Relaxed structures from a DFT study of O at the asymmetric 22° grain boundary (10 -9 -1 7)/(5 -11 6 7) in hcp Ru

They can include metastable forms and reference structures, such as a clean host or a free molecule. Learned potentials proposed many of the starting structures, and made any amorphous part.

A form of the boundary (O16Ru270), relaxed in r2SCAN:
286
Lattice="8.3278 0 -0.0056 3.4715 14.2352 0.0003 2.3578 -2.6038 32.146" pbc="T T T"
Ru 4.685 6.583 0.102
Ru 4.899 9.217 0.152
Ru 2.498 8.145 0.326
Ru 2.719 10.781 0.396
Ru 8.646 9.712 0.563
Ru 8.848 12.347 0.605
Ru 6.44 11.28 0.803
Ru 6.652 13.899 0.816
Ru 0.984 1.237 1.026
Ru 4.251 12.834 1.025
Ru 6.924 0.161 1.23
Ru 7.118 2.795 1.24
Ru 4.71 1.718 1.442
Ru 4.923 4.356 1.465
Ru 2.498 3.291 1.676
Ru 2.718 5.938 1.725
Ru 8.639 4.861 1.907
Ru 8.868 7.498 1.977
Ru 6.47 6.405 2.106
Ru 6.675 9.048 2.169
Ru 4.244 7.983 2.387
Ru 4.467 10.629 2.481
Ru 10.385 9.53 2.667
Ru 10.617 12.149 2.661
Ru 8.221 11.067 2.864
Ru 8.444 13.727 2.877
Ru 2.726 1.052 3.069
Ru 6.01 12.665 3.076
Ru 0.325 -0.015 3.292
Ru 8.881 2.623 3.322
Ru 6.474 1.565 3.486
Ru 6.649 4.182 3.534
Ru 4.256 3.097 3.684
Ru 4.484 5.723 3.73
Ru 2.089 4.681 3.924
Ru 8.174 6.255 4.148
Ru 2.265 7.35 4.093
Ru 5.965 7.769 4.299
Ru 8.388 8.872 4.259
Ru 6.203 10.408 4.412
Ru 3.83 9.361 4.746
Ru 4.07 11.984 4.753
Ru 4.499 0.883 5.041
Ru 9.954 10.88 4.95
Ru 10.201 13.607 4.951
Ru 7.759 12.57 5.094
Ru 2.271 2.42 5.291
Ru 2.13 -0.19 5.359
Ru 8.462 3.965 5.513
Ru 8.234 1.384 5.592
Ru 6.033 2.928 5.725
Ru 6.275 5.598 5.827
Ru 3.776 4.532 5.899
Ru 3.979 7.093 5.964
O 8.091 6.739 6.129
O 8.522 11.206 6.323
O 11.036 12.001 6.34
Ru 9.949 6.068 6.451
Ru 5.788 8.93 6.509
Ru 10.445 8.77 6.758
Ru 6.325 11.442 6.857
O 4.625 3.209 7.046
Ru 6.354 0.776 7.119
Ru 3.739 -0.309 7.305
Ru 3.979 10.631 7.391
Ru 1.609 1.246 7.462
Ru 1.806 3.801 7.594
O 6.784 4.775 7.648
O 6.175 7.273 7.564
Ru 8.048 8.091 7.726
Ru 7.695 2.946 7.911
O 9.137 13.296 7.894
Ru 4.85 13.051 8.047
Ru 3.614 5.58 8.167
Ru 8.687 10.529 8.186
O 4.644 1.149 8.423
Ru 4.261 8.163 8.426
Ru 10.685 12.247 8.633
Ru 8.366 5.508 8.724
Ru 3.926 3.007 8.903
Ru 6.293 9.789 8.924
Ru 7.937 0.633 9.138
Ru 10.237 7.247 9.113
Ru 6.845 12.262 9.374
Ru 5.847 4.762 9.455
Ru 10.849 9.79 9.455
Ru 1.493 2.308 9.721
Ru 5.376 -0.171 9.833
Ru 6.515 7.304 9.783
Ru 4.491 11.463 10.038
Ru 2.137 4.786 10.088
Ru 6.129 2.311 10.302
Ru 8.487 8.973 10.256
Ru 1.705 -0.233 10.449
Ru 4.14 6.482 10.52
Ru 9.127 11.52 10.634
Ru 8.096 3.94 10.802
Ru 4.757 9.007 10.935
Ru 3.692 1.476 11.044
Ru 8.694 6.486 11.133
Ru 11.072 13.182 11.146
Ru 4.325 3.985 11.407
Ru 6.729 10.68 11.446
Ru 8.284 1.458 11.638
Ru 10.661 8.186 11.619
Ru 7.387 13.207 11.833
Ru 6.29 5.677 11.863
Ru 11.311 10.702 12.043
Ru 1.924 3.182 12.158
Ru 5.877 0.649 12.344
Ru 6.945 8.201 12.267
Ru 2.577 5.712 12.541
Ru 4.962 12.402 12.539
Ru 6.529 3.18 12.747
Ru 8.914 9.896 12.767
Ru 2.144 0.678 13.008
Ru 4.536 7.394 13.032
Ru 8.486 4.893 13.25
Ru 9.566 12.422 13.194
Ru 5.185 9.925 13.43
Ru 4.116 2.372 13.478
Ru 8.07 -0.126 13.711
Ru 9.14 7.414 13.661
Ru 4.774 4.911 13.899
Ru 7.158 11.61 13.925
Ru 8.712 2.4 14.142
Ru 11.109 9.1 14.146
Ru 4.343 -0.108 14.351
Ru 6.737 6.603 14.384
Ru 2.361 4.094 14.627
Ru 11.765 11.627 14.558
Ru 7.387 9.13 14.794
Ru 6.311 1.591 14.857
Ru 11.336 6.623 15.026
Ru 1.937 -0.918 15.07
Ru 6.964 4.119 15.267
Ru 9.357 10.818 15.281
Ru 2.59 1.61 15.496
Ru 4.977 8.312 15.516
Ru 6.533 -0.896 15.714
Ru 8.935 5.809 15.754
Ru 5.632 10.845 15.935
Ru 4.558 3.301 15.993
Ru 9.6 8.331 16.148
Ru 8.525 0.786 16.206
Ru 5.222 5.822 16.387
Ru 7.624 12.528 16.427
Ru 9.18 3.319 16.625
Ru 11.567 10.022 16.645
Ru 4.8 0.813 16.86
Ru 7.194 7.512 16.873
Ru 2.821 5.008 17.115
Ru 12.221 12.549 17.07
Ru 6.77 2.501 17.346
Ru 7.846 10.04 17.283
Ru 3.468 7.537 17.52
Ru 2.392 0.004 17.583
Ru 7.42 5.029 17.756
Ru 9.814 11.739 17.789
Ru 3.048 2.531 17.995
Ru 5.445 9.232 17.998
Ru 7 0.021 18.216
Ru 9.383 6.72 18.241
Ru 6.087 11.758 18.43
Ru 5.017 4.217 18.48
Ru 8.972 1.706 18.711
Ru 10.041 9.26 18.663
Ru 4.591 -0.791 18.947
Ru 5.672 6.738 18.891
Ru 9.621 4.237 19.109
Ru 12.013 10.953 19.133
Ru 5.243 1.736 19.373
Ru 7.628 8.451 19.393
Ru 9.195 -0.77 19.601
Ru 11.58 5.92 19.6
Ru 8.28 10.983 19.796
Ru 7.212 3.43 19.874
Ru 12.233 8.45 19.983
Ru 2.846 0.929 20.097
Ru 6.77 -1.575 20.308
Ru 7.868 5.954 20.278
Ru 3.496 3.446 20.522
Ru 5.873 10.173 20.503
Ru 7.428 0.952 20.695
Ru 9.832 7.646 20.734
Ru 3.086 -1.551 20.995
Ru 5.463 5.146 21.008
Ru 10.465 10.155 21.097
Ru 9.4 2.624 21.206
Ru 6.061 7.691 21.339
Ru 5.03 0.112 21.506
Ru 10.017 5.149 21.621
Ru 12.452 11.865 21.692
Ru 8.028 9.32 21.839
Ru 5.67 2.659 21.885
Ru 9.666 0.169 22.103
Ru 12.021 6.846 22.052
Ru 8.782 11.802 22.307
Ru 7.642 4.328 22.358
Ru 12.664 9.324 22.419
Ru 3.308 1.841 22.685
Ru 8.31 6.87 22.685
Ru 7.312 -0.631 22.767
Ru 3.92 4.385 23.027
Ru 6.22 10.999 23.002
Ru 7.864 1.843 23.216
Ru 10.231 8.624 23.238
Ru 5.791 6.123 23.417
Ru 3.472 -0.616 23.508
Ru 9.896 3.468 23.714
O 9.514 10.482 23.718
Ru 5.47 1.102 23.954
Ru 10.543 6.051 23.974
Ru 9.307 -1.42 24.094
O 5.02 -1.665 24.246
Ru 6.462 8.685 24.23
Ru 6.109 3.54 24.414
O 7.373 6.857 24.493
Ru 12.351 7.83 24.547
O 7.982 4.359 24.577
Ru 10.179 1.001 24.75
Ru 12.548 10.386 24.679
Ru 10.418 11.941 24.835
Ru 7.803 10.856 25.022
O 9.532 8.422 25.095
Ru 7.832 0.189 25.284
Ru 3.712 2.862 25.383
Ru 8.369 2.702 25.632
Ru 4.208 5.564 25.69
O 3.122 -0.369 25.801
O 5.635 0.426 25.817
O 6.067 4.893 26.012
Ru 10.178 4.539 26.176
Ru 10.381 7.1 26.242
Ru 7.882 6.034 26.314
Ru 8.124 8.704 26.416
Ru 5.923 10.248 26.548
Ru 5.695 7.666 26.628
Ru 11.886 9.211 26.849
Ru 12.027 11.822 26.782
Ru 6.398 -0.939 27.047
Ru 9.658 10.748 27.099
Ru 3.956 -1.976 27.189
Ru 4.203 0.751 27.191
Ru 10.087 -0.353 27.387
Ru 10.327 2.271 27.394
Ru 7.954 1.223 27.729
Ru 8.192 3.863 27.842
Ru 5.769 2.759 27.881
Ru 11.892 4.281 28.048
Ru 5.983 5.376 27.992
Ru 12.068 6.95 28.216
Ru 9.673 5.909 28.41
Ru 9.901 8.535 28.457
Ru 7.508 7.449 28.607
Ru 7.683 10.067 28.654
Ru 5.276 9.008 28.819
Ru 13.833 11.647 28.849
Ru 8.148 -1.033 29.064
Ru 11.432 10.58 29.071
Ru 5.714 -2.096 29.263
Ru 5.936 0.565 29.277
Ru 3.54 -0.518 29.479
Ru 3.773 2.101 29.474
Ru 9.69 1.002 29.66
Ru 9.913 3.649 29.754
Ru 7.482 2.583 29.972
Ru 7.687 5.227 30.035
Ru 5.289 4.133 30.164
Ru 5.518 6.77 30.233
Ru 11.439 5.693 30.416
Ru 11.659 8.34 30.464
Ru 9.235 7.275 30.676
Ru 9.447 9.913 30.699
Ru 7.039 8.837 30.901
Ru 7.233 11.471 30.91
Ru 9.906 -1.202 31.116
Ru 13.173 10.394 31.115
Ru 7.505 -2.268 31.325
Ru 7.717 0.351 31.337
Ru 5.309 -0.716 31.536
Ru 5.511 1.92 31.578
Ru 11.438 0.85 31.745
Ru 11.659 3.486 31.815
Ru 9.258 2.415 31.989
Ru 9.472 5.048 32.039

The boundary with its guests taken out again (Ru270), relaxed in r2SCAN:
270
Lattice="8.3278 0 0.0053 3.4715 14.2352 -0.0041 1.4045 -1.9549 31.2851" pbc="T T T"
Ru 4.682 6.59 0.105
Ru 4.902 9.229 0.149
Ru 2.498 8.154 0.325
Ru 2.722 10.799 0.386
Ru 8.652 9.708 0.542
Ru 8.856 12.341 0.572
Ru 6.449 11.281 0.784
Ru 6.651 13.903 0.83
Ru 0.972 1.232 1.042
Ru 4.24 12.847 1.047
Ru 6.912 0.148 1.216
Ru 7.129 2.787 1.26
Ru 4.727 1.708 1.465
Ru 4.9 4.343 1.458
Ru 2.488 3.287 1.695
Ru 2.72 5.931 1.749
Ru 8.645 4.856 1.928
Ru 8.853 7.508 1.958
Ru 6.439 6.407 2.09
Ru 6.674 9.027 2.147
Ru 4.268 7.975 2.383
Ru 4.478 10.62 2.451
Ru 10.39 9.555 2.643
Ru 10.613 12.197 2.703
Ru 8.22 11.056 2.782
Ru 8.444 13.719 2.845
Ru 2.717 1.058 3.101
Ru 6.016 12.667 3.08
Ru 0.332 -0.007 3.368
Ru 8.89 2.614 3.384
Ru 6.634 4.198 3.441
Ru 6.484 1.52 3.523
Ru 4.249 3.1 3.684
Ru 4.501 5.707 3.735
Ru 2.106 4.675 3.992
Ru 2.268 7.334 4.007
Ru 8.155 6.258 4.135
Ru 6.03 7.739 4.342
Ru 8.413 8.885 4.296
Ru 6.237 10.381 4.357
Ru 3.788 9.397 4.665
Ru 4.045 12.03 4.761
Ru 7.842 12.388 4.937
Ru 9.977 10.994 4.998
Ru 4.469 0.84 5.065
Ru 10.216 13.6 5.159
Ru 2.106 -0.182 5.367
Ru 2.288 2.393 5.39
Ru 8.347 4.076 5.455
Ru 6.066 2.937 5.592
Ru 4.011 7.103 5.895
Ru 3.866 4.385 5.956
Ru 8.283 1.384 6.104
Ru 6.215 5.499 6.101
Ru 9.676 6.344 6.22
Ru 10.166 8.911 6.433
Ru 5.68 9.033 6.489
Ru 5.963 11.708 6.561
Ru 7.805 8.042 6.883
Ru 3.519 10.835 7.018
Ru 7.966 13.451 7.083
Ru 1.59 4.07 7.287
Ru 4.088 13.367 7.349
Ru 5.093 1.706 7.434
Ru 8.264 10.807 7.533
Ru 2.585 0.918 7.832
Ru 7.243 3.381 7.805
Ru 3.33 5.827 7.916
Ru 3.849 8.449 8.135
Ru 10.131 12.567 8.143
Ru 7.899 5.845 8.186
Ru 7.349 0.896 8.619
Ru 3.533 3.297 8.556
Ru 5.827 10.184 8.636
Ru 9.762 7.563 8.664
Ru 5.53 5.045 8.876
Ru 6.435 12.689 8.945
Ru 10.394 10.098 9.055
Ru 9.365 2.57 9.244
Ru 6.081 7.612 9.282
Ru 4.972 0.098 9.467
Ru 4.034 11.799 9.576
Ru 9.997 5.131 9.703
Ru 8.033 9.288 9.768
Ru 5.674 2.609 9.882
Ru 1.237 0.096 9.986
Ru 3.684 6.823 10.179
Ru 8.635 11.806 10.193
Ru 7.624 4.276 10.336
Ru 4.292 9.334 10.55
Ru 3.238 1.749 10.577
Ru 8.247 6.819 10.697
Ru 10.618 13.494 10.7
Ru 3.895 4.283 10.961
Ru 6.258 11.031 11.021
Ru 7.816 1.778 11.183
Ru 10.218 8.497 11.206
Ru 3.443 -0.695 11.434
Ru 5.858 5.996 11.41
Ru 10.85 11.027 11.6
Ru 9.802 3.476 11.686
Ru 6.486 8.511 11.817
Ru 5.419 0.979 11.941
Ru 10.452 6.02 12.134
Ru 4.494 12.713 12.116
Ru 6.075 3.518 12.345
Ru 8.445 10.202 12.308
Ru 1.676 0.983 12.55
Ru 4.093 7.718 12.626
Ru 9.108 12.725 12.748
Ru 8.043 5.204 12.827
Ru 3.662 2.69 13.049
Ru 4.728 10.247 13.02
Ru 8.686 7.735 13.222
Ru 7.608 0.183 13.262
Ru 4.32 5.221 13.465
Ru 6.7 11.927 13.509
Ru 8.265 2.713 13.689
Ru 10.65 9.421 13.715
Ru 3.886 0.214 13.934
Ru 6.286 6.914 13.938
Ru 11.299 11.942 14.131
Ru 10.236 4.408 14.193
Ru 5.859 1.907 14.423
Ru 6.929 9.441 14.351
Ru 1.476 -0.605 14.635
Ru 10.878 6.944 14.607
Ru 6.51 4.435 14.838
Ru 8.897 11.132 14.847
Ru 2.135 1.924 15.057
Ru 4.522 8.63 15.093
Ru 6.078 -0.578 15.275
Ru 8.474 6.121 15.319
Ru 5.174 11.157 15.515
Ru 4.106 3.615 15.558
Ru 9.118 8.651 15.725
Ru 8.05 1.11 15.768
Ru 4.75 6.146 15.964
Ru 7.146 12.844 16.008
Ru 8.702 3.636 16.19
Ru 11.089 10.342 16.227
Ru 4.327 1.135 16.436
Ru 6.714 7.831 16.446
Ru 11.748 12.872 16.649
Ru 2.345 5.323 16.676
Ru 6.295 2.826 16.932
Ru 7.364 10.36 16.86
Ru 2.988 7.859 17.091
Ru 1.925 0.325 17.153
Ru 6.938 5.352 17.345
Ru 9.338 12.052 17.349
Ru 2.574 2.846 17.568
Ru 4.959 9.553 17.595
Ru 6.524 0.34 17.774
Ru 8.904 7.045 17.819
Ru 5.616 12.084 18.021
Ru 4.538 4.532 18.061
Ru 9.562 9.576 18.235
Ru 8.496 2.02 18.264
Ru 4.116 -0.459 18.536
Ru 5.181 7.063 18.457
Ru 9.131 4.548 18.657
Ru 11.548 11.284 18.734
Ru 7.149 8.749 18.939
Ru 4.778 2.064 18.975
Ru 2.772 6.246 19.15
Ru 8.73 -0.447 19.168
Ru 7.805 11.287 19.342
Ru 6.738 3.756 19.467
Ru 3.421 8.79 19.597
Ru 2.374 1.239 19.684
Ru 9.781 12.961 19.849
Ru 7.365 6.271 19.873
Ru 3.005 3.769 20.078
Ru 5.408 10.488 20.1
Ru 6.966 1.235 20.262
Ru 9.328 7.984 20.322
Ru 2.606 -1.228 20.583
Ru 4.977 5.447 20.587
Ru 8.931 2.932 20.733
Ru 9.986 10.518 20.706
Ru 5.6 7.991 20.947
Ru 4.589 0.461 21.09
Ru 9.54 5.444 21.104
Ru 11.987 12.171 21.297
Ru 7.55 9.658 21.401
Ru 5.191 2.979 21.515
Ru 3.227 7.135 21.581
Ru 9.19 0.468 21.707
Ru 8.252 12.168 21.816
Ru 7.143 4.655 22.001
Ru 3.859 9.696 22.04
Ru 2.83 2.168 22.228
Ru 6.789 -0.422 22.339
Ru 7.694 7.222 22.407
Ru 7.396 2.082 22.647
Ru 3.462 4.703 22.619
Ru 9.69 8.97 22.728
Ru 5.875 11.371 22.664
Ru 3.092 -0.301 23.14
Ru 9.374 3.818 23.149
Ru 5.325 6.422 23.098
Ru 9.894 6.439 23.368
Ru 5.98 8.886 23.478
Ru 10.639 11.348 23.452
Ru 4.96 1.46 23.751
Ru 8.13 10.561 23.85
Ru 9.136 -1.101 23.935
Ru 11.634 8.197 23.996
Ru 5.258 -1.184 24.2
Ru 9.705 1.432 24.265
Ru 5.419 4.225 24.4
Ru 7.26 0.558 24.722
Ru 7.544 3.234 24.794
Ru 3.058 3.356 24.85
Ru 3.548 5.923 25.064
Ru 7.009 6.767 25.183
Ru 4.941 10.883 25.179
Ru 9.358 7.881 25.327
Ru 9.213 5.164 25.388
Ru 7.158 9.33 25.692
Ru 4.876 8.191 25.828
Ru 10.936 9.874 25.893
Ru 11.118 12.449 25.916
Ru 3.008 -1.334 26.125
Ru 8.755 11.427 26.218
Ru 5.382 -0.121 26.346
Ru 3.247 1.273 26.286
Ru 9.179 0.237 26.522
Ru 9.436 2.87 26.618
Ru 6.987 1.886 26.927
Ru 7.193 4.528 26.941
Ru 4.811 3.381 26.987
Ru 5.069 6.009 27.148
Ru 10.956 4.932 27.276
Ru 11.118 7.591 27.291
Ru 8.723 6.56 27.548
Ru 8.974 9.167 27.599
Ru 6.59 8.069 27.843
Ru 6.74 10.746 27.76
Ru 4.334 9.653 27.9
Ru 12.891 12.273 27.915
Ru 7.208 -0.401 28.204
Ru 10.506 11.209 28.182
Ru 4.78 -1.452 28.438
Ru 5.004 1.211 28.502
Ru 2.61 0.07 28.58
Ru 2.834 2.712 28.64
Ru 8.746 1.646 28.832
Ru 8.956 4.291 28.9
Ru 6.55 3.239 29.137
Ru 6.785 5.86 29.193
Ru 4.371 4.758 29.325
Ru 4.579 7.411 29.355
Ru 10.504 6.335 29.535
Ru 10.736 8.98 29.589
Ru 8.324 7.923 29.825
Ru 8.497 10.558 29.819
Ru 6.095 9.479 30.023
Ru 6.311 12.118 30.067
Ru 8.984 -0.581 30.236
Ru 12.252 11.034 30.241
Ru 6.573 -1.636 30.453
Ru 6.775 0.985 30.499
Ru 4.367 -0.075 30.711
Ru 4.572 2.559 30.741
Ru 10.502 1.468 30.897
Ru 10.726 4.112 30.958
Ru 8.322 3.038 31.134
Ru 8.542 5.676 31.178
